Relaxed point defects in Zr2SiAl3 (P63/mmc)

Each is one defect in a periodic cell, named by the atoms that it adds and removes. Nearby atoms may have rearranged, and its site needn't be the most stable one. Unless it was free, the lattice is the bulk crystal's, which may come from another functional.

One Zr vacancy (Al24Si8Zr15), relaxed in r2SCAN:
47
Lattice="-2.5972 4.4984 -8.6969 -2.5972 4.4984 8.6969 10.3886 0 0" pbc="T T T"
Al -1.278 5.253 -6.524
Al 1.272 5.265 -6.517
Al 3.925 5.265 -6.527
Al 6.473 5.256 -6.538
Zr 0.005 3.002 -4.938
Zr 5.19 3.002 -4.914
Si -2.595 4.507 -4.354
Si 2.598 4.499 -4.348
Zr -0.004 5.997 -3.764
Zr 5.202 6.002 -3.8
Al 0 1.513 -2.196
Al 5.195 1.526 -2.159
Al -1.287 3.742 -2.196
Al 1.285 3.741 -2.193
Al 3.924 3.738 -2.194
Al 6.466 3.741 -2.196
Al -2.602 6.029 -2.201
Al 2.602 6.028 -2.194
Zr 2.571 1.515 -0.583
Zr 7.818 1.515 -0.569
Zr 0.001 5.968 -0.583
Zr 5.191 5.996 -0.571
Si 2.674 4.543 -0.005
Si 7.709 4.547 -0.011
Si 5.196 8.901 -0.011
Zr 5.193 3.005 0.578
Zr -2.598 7.497 0.58
Zr 2.602 7.493 0.578
Al 2.601 2.98 2.177
Al 7.788 2.978 2.159
Al -1.284 5.264 2.173
Al 1.284 5.261 2.177
Al 3.923 5.264 2.196
Al 6.464 5.263 2.192
Al 0.001 7.466 2.18
Al 5.193 7.464 2.192
Zr -0.001 2.998 3.716
Zr 5.195 2.994 3.783
Si -2.589 4.496 4.343
Si 2.595 4.497 4.364
Zr -0.003 5.995 4.933
Zr 5.197 6 4.932
Al -1.274 3.729 6.496
Al 1.274 3.735 6.531
Al 3.919 3.736 6.538
Al 6.472 3.729 6.501
Si 2.594 4.497 8.684

One Al vacancy (Al23Si8Zr16), relaxed in r2SCAN:
47
Lattice="-2.5972 4.4984 -8.6969 -2.5972 4.4984 8.6969 10.3886 0 0" pbc="T T T"
Al 3.913 5.266 -6.523
Al 6.476 5.265 -6.523
Al -1.244 5.469 -6.523
Al 1.249 5.467 -6.523
Zr 0.002 3.033 -4.922
Zr 5.195 2.993 -4.93
Si -2.573 4.513 -4.37
Si 2.579 4.522 -4.352
Zr 5.189 5.992 -3.766
Zr 0.008 5.993 -3.744
Al -0.003 1.53 -2.178
Al 5.2 1.509 -2.248
Al -1.274 3.739 -2.178
Al 1.276 3.738 -2.162
Al 3.923 3.727 -2.174
Al 6.47 3.728 -2.189
Al -2.6 6.028 -2.17
Al 2.603 6.007 -2.101
Zr 2.605 1.495 -0.605
Zr 7.787 1.494 -0.583
Zr -0.013 6.003 -0.574
Zr 5.209 6 -0.576
Si 0.024 0.014 0.022
Si 5.176 0.024 0.003
Si -2.598 4.501 0.004
Si 2.599 4.352 0.094
Zr -0.045 3.007 0.549
Zr 5.243 3.008 0.544
Zr -2.595 7.532 0.573
Zr 2.598 7.491 0.582
Al 7.792 2.978 2.174
Al 1.286 5.162 2.174
Al 3.91 5.158 2.174
Al -1.271 5.279 2.174
Al 6.467 5.276 2.174
Al 0 7.485 2.174
Al 5.195 7.48 2.174
Zr -0.045 3.007 3.8
Zr 5.243 3.008 3.805
Si 2.599 4.352 4.255
Si -2.598 4.501 4.345
Zr -0.013 6.003 4.923
Zr 5.209 6 4.925
Al -1.274 3.739 6.527
Al 1.276 3.738 6.51
Al 3.923 3.727 6.523
Al 6.47 3.728 6.537

One Si vacancy (Al24Si7Zr16), relaxed in r2SCAN:
47
Lattice="-2.5972 4.4984 -8.6969 -2.5972 4.4984 8.6969 10.3886 0 0" pbc="T T T"
Al -1.296 5.25 -6.738
Al 6.49 5.253 -6.736
Al 1.266 5.26 -6.508
Al 3.928 5.264 -6.507
Zr -0.005 2.994 -4.914
Zr 5.199 3.002 -4.932
Si -2.59 4.503 -4.459
Si 2.59 4.511 -4.348
Zr -0.009 5.992 -3.799
Zr 5.201 6 -3.783
Al 5.195 1.523 -2.192
Al -1.277 3.729 -2.21
Al 1.269 3.728 -2.19
Al 3.917 3.738 -2.192
Al 6.478 3.74 -2.212
Al -2.603 6.026 -2.21
Al 2.603 6.031 -2.189
Al -0.003 1.504 -1.961
Zr 2.673 1.543 -0.586
Zr 7.716 1.546 -0.582
Zr 5.197 5.909 -0.582
Zr -0.005 5.995 -0.58
Si 5.194 0 0
Si -2.597 4.498 0
Si 2.597 4.498 0
Zr 5.199 3.002 0.58
Zr -0.003 3.088 0.582
Zr -2.521 7.451 0.582
Zr 2.522 7.454 0.586
Al 5.197 7.492 1.961
Al 2.591 2.965 2.189
Al 7.798 2.971 2.21
Al -1.283 5.257 2.212
Al 1.278 5.259 2.192
Al 3.925 5.268 2.19
Al 6.472 5.267 2.21
Al -0.001 7.474 2.192
Zr -0.006 2.997 3.783
Zr 5.204 3.004 3.799
Si 2.604 4.486 4.348
Si 7.784 4.494 4.459
Zr -0.005 5.995 4.932
Zr 5.199 6.002 4.914
Al 1.266 3.733 6.507
Al 3.928 3.737 6.508
Al -1.296 3.744 6.736
Al 6.49 3.747 6.738
